Relaxed structures from a DFT study of these cases:
- the reaction Zr(NH3)* + NH3(g) → Zr(NH3)2* at a top Zr atom (originally bonded to 6 F) on β-ZrF4(100)
- the reaction Zr(NH3)2* + 4 F* → Zr vacancy + ZrF4(NH3)2(g) at a top Zr atom (originally bonded to 6 F) on β-ZrF4(100)
- the reaction Zr* + 4 F* → Zr vacancy + ZrF4(g) at a top Zr atom (originally bonded to 6 F) on β-ZrF4(100)
- the reaction Zr* + 4 F* + 2 NH3(g) → Zr vacancy + ZrF4(NH3)2(g) at a top Zr atom (originally bonded to 6 F) on β-ZrF4(100)
- the etch reaction ZrF4(s) + 2 NH3(g) → ZrF4(NH3)2(g) of bulk ZrF4 (C2/c)
- a top Zr atom (originally bonded to 6 F) carrying 1 NH3 on β-ZrF4(100)
- a top Zr atom (originally bonded to 6 F) carrying 2 NH3 on β-ZrF4(100)

They can include metastable forms and reference structures, such as a clean host or a free molecule. Learned potentials proposed many of the starting structures, and made any amorphous part.

A slab (F128H6N2Zr32), relaxed in r2SCAN+rVV10 with the first 54 atoms held:
168
Lattice="12.5928 0 0 3.1541 12.1914 0 0 0 32.5" pbc="T T F"
F 8.293 0.229 6.013
F 3.203 1.425 6
F 3.574 6.325 6.014
F 11.076 7.521 6
F 10.513 4.226 6.604
F 6.764 6.041 6.618
F 5.794 10.322 6.604
F 14.638 12.137 6.618
F 1.495 4.386 6.896
F 9.369 10.482 6.896
F 5.878 0.895 7.079
F 13.751 6.991 7.079
F 4.005 3.724 7.285
F 11.879 9.819 7.285
Zr 4.113 1.719 7.613
Zr 2.83 5.574 7.57
Zr 11.987 7.815 7.613
Zr 10.704 11.67 7.57
F 10.845 2.102 8.087
F 6.126 8.197 8.088
F 8.74 5.354 8.188
F 4.021 11.45 8.188
F 11.486 5.972 8.32
F 6.767 12.068 8.32
F 4.787 5.819 8.4
F 12.66 11.915 8.4
Zr 11.532 0.152 8.48
Zr 10.416 4.125 8.471
Zr 6.812 6.248 8.48
Zr 5.697 10.221 8.471
F 7.436 0.999 9.049
F 2.662 2.151 9
F 2.717 7.094 9.049
F 10.536 8.247 9.001
F 0.376 1.393 9.327
F 5.309 2.244 9.284
F 8.855 3.015 9.265
F 12.305 3.808 9.312
F 6.688 4.335 9.289
F 8.249 7.488 9.327
F 13.182 8.34 9.285
F 4.135 9.111 9.265
F 7.586 9.904 9.312
F 14.561 10.431 9.289
F 2.225 4.56 9.396
F 10.1 10.656 9.396
F 10.72 0.757 10.428
Zr 7.088 2.545 10.386
Zr 1.327 2.974 10.4
F 10.132 5.055 10.414
F 6.001 6.853 10.428
Zr 2.369 8.641 10.386
Zr 9.201 9.069 10.4
F 5.413 11.15 10.414
F 1.829 1.194 11.45
F 14.098 7.049 11.45
F 9.708 7.285 11.446
F 6.213 0.955 11.452
F 8.64 1.647 11.49
F 3.094 3.331 11.496
F 8.027 4.059 11.455
F 13.397 4.642 11.544
F 3.922 7.739 11.485
F 10.954 9.433 11.509
F 13.491 9.578 11.545
F 3.307 10.154 11.459
F 8.664 10.749 11.53
F 12.278 2.463 11.563
F 5.622 3.469 11.562
F 7.569 8.555 11.565
Zr 9.383 5.391 12.341
Zr 4.661 11.487 12.344
F 12.208 0.099 12.369
Zr 10.608 1.463 12.366
F 10.285 3.486 12.395
F 7.498 6.199 12.368
Zr 5.884 7.562 12.37
F 5.575 9.582 12.367
F 12.958 11.782 12.744
F 5.103 5.678 12.757
F 11.391 5.678 12.77
F 6.665 11.775 12.788
F 2.702 5.185 13.11
F 12.485 7.882 13.124
F 10.559 11.254 13.135
F 4.609 1.779 13.174
Zr 4.293 3.812 13.173
Zr 13.408 5.992 13.161
Zr 12.183 9.911 13.179
Zr 8.681 12.072 13.154
F 1.492 0.661 13.971
F 6.913 1.229 13.989
F 9.292 1.78 13.98
F 8.593 4.332 14.011
F 9.39 6.751 13.967
F 2.164 7.33 14.043
F 4.566 7.894 13.97
F 8.381 10.12 14.017
F 3.925 10.431 14.006
F 11.8 1.872 14.083
F 2.665 2.849 14.07
F 6.214 3.633 14.081
F 13.104 4.074 14.059
F 7.084 7.972 14.078
F 10.579 8.917 14.097
F 14.101 9.734 14.053
F 4.864 0.152 15.107
Zr 7.815 2.713 15.113
F 4.172 4.645 15.101
F 12.667 6.319 15.091
Zr 8.852 8.399 15.135
F 12.055 10.73 15.108
Zr 0.953 2.302 15.16
Zr 3.113 8.861 15.153
F 9.603 3.225 16.062
F 4.922 9.251 16.126
F 2.628 1.459 16.232
F 6.066 2.179 16.195
F 8.032 6.754 16.181
F 3.525 7.073 16.24
F 9.762 10.028 16.231
F 0.248 0.699 16.314
F 8.277 0.968 16.264
F 1.912 3.865 16.29
F 10.429 7.539 16.289
F 13.936 8.347 16.257
F 12.179 3.12 16.444
F 2.742 10.408 16.424
F 7.388 4.204 16.538
F 7.485 9.146 16.493
Zr 4.501 1.095 17.034
Zr 3.359 5.14 17.031
Zr 12.369 7.218 17.017
Zr 11.231 11.234 17.058
F 11.496 5.373 17.218
F 5.403 5.707 17.222
F 6.706 11.437 17.159
F 4.143 3.197 17.328
F 11.926 9.26 17.341
F 13.261 11.567 17.315
F 14.099 6.058 17.354
F 9.363 12.175 17.468
Zr 10.605 3.567 17.897
Zr 7.326 5.732 17.911
F 11.014 1.553 17.97
Zr 6.018 9.561 17.954
Zr 15.207 11.897 18.083
F 9.285 5.365 18.214
H 1.628 1.749 18.331
F 4.477 10.967 18.316
F 7.059 7.652 18.463
F 4.604 8.398 18.605
F 8.955 2.944 18.662
H 2.714 9.026 18.732
H 13.716 9.489 18.704
F 4.137 1.125 18.89
F 3.418 5.178 18.91
F 12.379 7.282 18.909
F 11.253 11.197 18.943
N 0.97 1.312 18.967
N 14.655 9.775 18.963
H 13.037 2.06 19.42
F 11.792 3.711 19.394
F 6.81 4.961 19.543
F 6.865 10.13 19.544
H 1.537 0.869 19.685
F 14.738 12.136 19.928
H 14.654 9.872 19.974

A slab (F128H6N2Zr32), relaxed in r2SCAN+rVV10 with the first 54 atoms held:
168
Lattice="12.5928 0 0 3.1541 12.1914 0 0 0 32.5" pbc="T T F"
F 8.293 0.229 6.013
F 3.203 1.425 6
F 3.574 6.325 6.014
F 11.076 7.521 6
F 10.513 4.226 6.604
F 6.764 6.041 6.618
F 5.794 10.322 6.604
F 14.638 12.137 6.618
F 1.495 4.386 6.896
F 9.369 10.482 6.896
F 5.878 0.895 7.079
F 13.751 6.991 7.079
F 4.005 3.724 7.285
F 11.879 9.819 7.285
Zr 4.113 1.719 7.613
Zr 2.83 5.574 7.57
Zr 11.987 7.815 7.613
Zr 10.704 11.67 7.57
F 10.845 2.102 8.087
F 6.126 8.197 8.088
F 8.74 5.354 8.188
F 4.021 11.45 8.188
F 11.486 5.972 8.32
F 6.767 12.068 8.32
F 4.787 5.819 8.4
F 12.66 11.915 8.4
Zr 11.532 0.152 8.48
Zr 10.416 4.125 8.471
Zr 6.812 6.248 8.48
Zr 5.697 10.221 8.471
F 7.436 0.999 9.049
F 2.662 2.151 9
F 2.717 7.094 9.049
F 10.536 8.247 9.001
F 0.376 1.393 9.327
F 5.309 2.244 9.284
F 8.855 3.015 9.265
F 12.305 3.808 9.312
F 6.688 4.335 9.289
F 8.249 7.488 9.327
F 13.182 8.34 9.285
F 4.135 9.111 9.265
F 7.586 9.904 9.312
F 14.561 10.431 9.289
F 2.225 4.56 9.396
F 10.1 10.656 9.396
F 10.72 0.757 10.428
Zr 7.088 2.545 10.386
Zr 1.327 2.974 10.4
F 10.132 5.055 10.414
F 6.001 6.853 10.428
Zr 2.369 8.641 10.386
Zr 9.201 9.069 10.4
F 5.413 11.15 10.414
F 6.184 0.955 11.432
F 14.086 7.058 11.447
F 9.719 7.285 11.444
F 1.836 1.2 11.457
F 8.634 1.637 11.505
F 3.112 3.345 11.473
F 8.03 4.045 11.475
F 13.405 4.639 11.549
F 3.922 7.731 11.482
F 10.957 9.452 11.497
F 13.488 9.592 11.54
F 3.314 10.14 11.457
F 8.668 10.745 11.532
F 12.279 2.46 11.561
F 5.625 3.461 11.565
F 7.578 8.545 11.572
F 12.208 0.086 12.337
Zr 9.389 5.39 12.341
Zr 4.663 11.483 12.341
Zr 10.612 1.461 12.367
F 10.29 3.482 12.383
F 7.503 6.187 12.364
Zr 5.881 7.56 12.37
F 5.59 9.581 12.359
F 5.108 5.679 12.762
F 11.392 5.678 12.772
F 6.669 11.787 12.796
F 12.954 11.797 12.782
F 2.712 5.218 13.103
F 12.466 7.885 13.12
Zr 8.686 12.08 13.146
F 4.598 1.788 13.223
Zr 4.285 3.819 13.165
Zr 13.406 6 13.17
Zr 12.18 9.909 13.17
F 10.559 11.269 13.16
F 6.939 1.301 13.887
F 1.478 0.631 13.979
F 9.344 1.821 14.03
F 2.596 2.875 13.968
F 9.391 6.747 13.958
F 2.154 7.366 14.016
F 4.56 7.895 13.964
F 10.537 8.929 14.041
F 14.092 9.744 14.038
F 8.35 10.111 14.002
F 3.929 10.409 13.985
F 11.835 1.832 14.061
F 6.219 3.669 14.068
F 13.099 4.11 14.06
F 8.661 4.324 14.066
F 7.076 7.938 14.082
F 5.007 0.133 15.118
Zr 0.974 2.306 15.142
Zr 7.797 2.717 15.096
F 4.133 4.584 15.114
F 12.702 6.359 15.114
Zr 8.851 8.4 15.113
Zr 3.098 8.861 15.15
F 12.029 10.641 15.131
F 2.779 1.482 16.041
F 4.873 9.218 16.139
F 8.189 0.868 16.157
F 6.081 2.176 16.199
F 12.07 3.172 16.242
F 8.108 6.741 16.19
F 3.473 7.028 16.193
F 10.481 7.596 16.241
F 9.716 10.033 16.237
F 1.886 3.818 16.335
F 13.944 8.408 16.286
F 2.724 10.531 16.301
F 9.424 3.085 16.369
F 7.285 4.266 16.441
F 0.432 0.8 16.461
F 7.446 9.099 16.46
Zr 4.503 1.089 17.03
Zr 11.201 11.209 17.046
Zr 3.333 5.126 17.056
Zr 12.39 7.269 17.056
F 6.767 11.426 17.078
F 11.449 5.429 17.188
F 5.365 5.766 17.232
F 13.22 11.595 17.234
F 4.17 3.206 17.357
F 14.076 6.058 17.384
F 11.887 9.283 17.436
F 9.355 12.182 17.548
F 11.091 1.547 17.851
Zr 10.783 3.591 17.916
Zr 7.299 5.737 17.866
Zr 6.018 9.564 17.942
Zr 15.163 11.81 18.032
F 9.213 5.135 18.158
F 4.535 11.01 18.159
F 7.134 7.634 18.483
F 4.685 8.39 18.64
F 3.932 1.109 18.851
F 3.41 5.171 18.931
F 12.233 7.204 18.934
F 14.823 10.139 18.902
H 1.746 0.98 19.043
F 12.405 3.654 18.973
F 11.304 11.362 18.956
N 0.786 0.983 19.388
H 13.078 1.96 19.431
F 6.817 4.823 19.443
F 9.781 3.008 19.461
F 6.898 10.166 19.51
H 12.954 11.844 19.765
N 10.708 0.082 19.956
H 10.519 1.064 20.148
H 0.861 0.648 20.345
H 14.206 11.824 20.798

A slab (F128H6N2Zr32), relaxed in r2SCAN+rVV10 with the first 54 atoms held:
168
Lattice="12.5928 0 0 3.1541 12.1914 0 0 0 32.5" pbc="T T F"
F 8.293 0.229 6.013
F 3.203 1.425 6
F 3.574 6.325 6.014
F 11.076 7.521 6
F 10.513 4.226 6.604
F 6.764 6.041 6.618
F 5.794 10.322 6.604
F 14.638 12.137 6.618
F 1.495 4.386 6.896
F 9.369 10.482 6.896
F 5.878 0.895 7.079
F 13.751 6.991 7.079
F 4.005 3.724 7.285
F 11.879 9.819 7.285
Zr 4.113 1.719 7.613
Zr 2.83 5.574 7.57
Zr 11.987 7.815 7.613
Zr 10.704 11.67 7.57
F 10.845 2.102 8.087
F 6.126 8.197 8.088
F 8.74 5.354 8.188
F 4.021 11.45 8.188
F 11.486 5.972 8.32
F 6.767 12.068 8.32
F 4.787 5.819 8.4
F 12.66 11.915 8.4
Zr 11.532 0.152 8.48
Zr 10.416 4.125 8.471
Zr 6.812 6.248 8.48
Zr 5.697 10.221 8.471
F 7.436 0.999 9.049
F 2.662 2.151 9
F 2.717 7.094 9.049
F 10.536 8.247 9.001
F 0.376 1.393 9.327
F 5.309 2.244 9.284
F 8.855 3.015 9.265
F 12.305 3.808 9.312
F 6.688 4.335 9.289
F 8.249 7.488 9.327
F 13.182 8.34 9.285
F 4.135 9.111 9.265
F 7.586 9.904 9.312
F 14.561 10.431 9.289
F 2.225 4.56 9.396
F 10.1 10.656 9.396
F 10.72 0.757 10.428
Zr 7.088 2.545 10.386
Zr 1.327 2.974 10.4
F 10.132 5.055 10.414
F 6.001 6.853 10.428
Zr 2.369 8.641 10.386
Zr 9.201 9.069 10.4
F 5.413 11.15 10.414
F 1.831 1.195 11.449
F 9.711 7.286 11.447
F 6.208 0.959 11.451
F 8.642 1.647 11.502
F 3.099 3.334 11.488
F 8.028 4.053 11.464
F 13.398 4.647 11.538
F 14.094 7.057 11.452
F 3.924 7.734 11.479
F 10.962 9.437 11.496
F 13.49 9.587 11.543
F 3.311 10.145 11.463
F 8.669 10.746 11.531
F 12.279 2.463 11.563
F 5.621 3.47 11.558
F 7.569 8.553 11.568
Zr 9.384 5.389 12.34
Zr 4.663 11.489 12.344
F 12.209 0.093 12.357
Zr 10.613 1.464 12.372
F 10.289 3.486 12.392
F 7.501 6.196 12.362
Zr 5.882 7.561 12.366
F 5.579 9.584 12.375
F 5.109 5.679 12.756
F 11.39 5.681 12.768
F 6.669 11.784 12.78
F 12.956 11.791 12.767
F 2.708 5.201 13.1
F 12.481 7.883 13.129
F 10.557 11.253 13.138
F 4.615 1.785 13.192
Zr 4.293 3.817 13.169
Zr 13.406 5.989 13.163
Zr 12.179 9.908 13.167
Zr 8.681 12.075 13.16
F 1.497 0.654 13.968
F 6.933 1.241 13.966
F 9.322 1.805 14.012
F 2.65 2.858 14.03
F 13.112 4.081 14.041
F 8.621 4.329 14.036
F 9.385 6.745 13.961
F 2.151 7.337 14.044
F 4.551 7.892 13.957
F 8.36 10.108 14.002
F 3.922 10.433 14.01
F 11.823 1.858 14.078
F 6.222 3.64 14.068
F 7.07 7.948 14.084
F 10.556 8.916 14.062
F 14.096 9.741 14.052
F 4.908 0.137 15.111
Zr 7.807 2.716 15.111
F 4.168 4.635 15.098
F 12.666 6.319 15.102
Zr 8.845 8.396 15.118
Zr 3.109 8.86 15.143
F 12.033 10.696 15.112
Zr 0.976 2.308 15.162
F 4.911 9.219 16.117
F 8.271 0.934 16.246
F 2.683 1.471 16.174
F 6.069 2.166 16.194
F 9.493 3.208 16.22
F 8.067 6.748 16.19
F 3.49 7.071 16.226
F 9.739 10.014 16.211
F 0.315 0.712 16.345
F 12.156 3.19 16.347
F 1.919 3.861 16.274
F 10.445 7.553 16.258
F 13.921 8.373 16.264
F 2.727 10.408 16.429
F 7.297 4.224 16.501
F 7.466 9.14 16.475
Zr 3.346 5.141 17.037
Zr 12.375 7.239 17.021
Zr 11.202 11.215 17.031
Zr 4.5 1.115 17.061
F 5.381 5.763 17.195
F 6.744 11.454 17.191
F 4.152 3.226 17.35
F 11.458 5.436 17.283
F 14.079 6.044 17.339
F 13.228 11.478 17.301
F 11.876 9.257 17.379
F 9.375 12.153 17.446
F 10.973 1.527 17.7
Zr 10.72 3.563 17.932
Zr 7.291 5.736 17.882
Zr 6.014 9.582 17.943
Zr 15.178 11.921 18.039
F 9.212 5.179 18.192
F 4.481 10.951 18.197
F 7.061 7.644 18.46
F 4.605 8.412 18.623
H 2.872 9.156 18.785
F 4.356 1.156 18.93
F 3.438 5.266 18.91
F 12.481 7.347 18.918
H 13.852 9.494 18.92
F 11.251 11.241 18.949
N 14.787 9.851 19.107
F 0.437 0.849 19.21
F 9.42 2.84 19.179
F 12.094 3.684 19.226
F 6.786 4.904 19.492
F 6.876 10.087 19.548
H 10.207 1.056 19.787
N 10.59 0.116 19.899
H 12.935 11.698 19.997
H 14.889 9.861 20.118
H 11.11 0.125 20.771
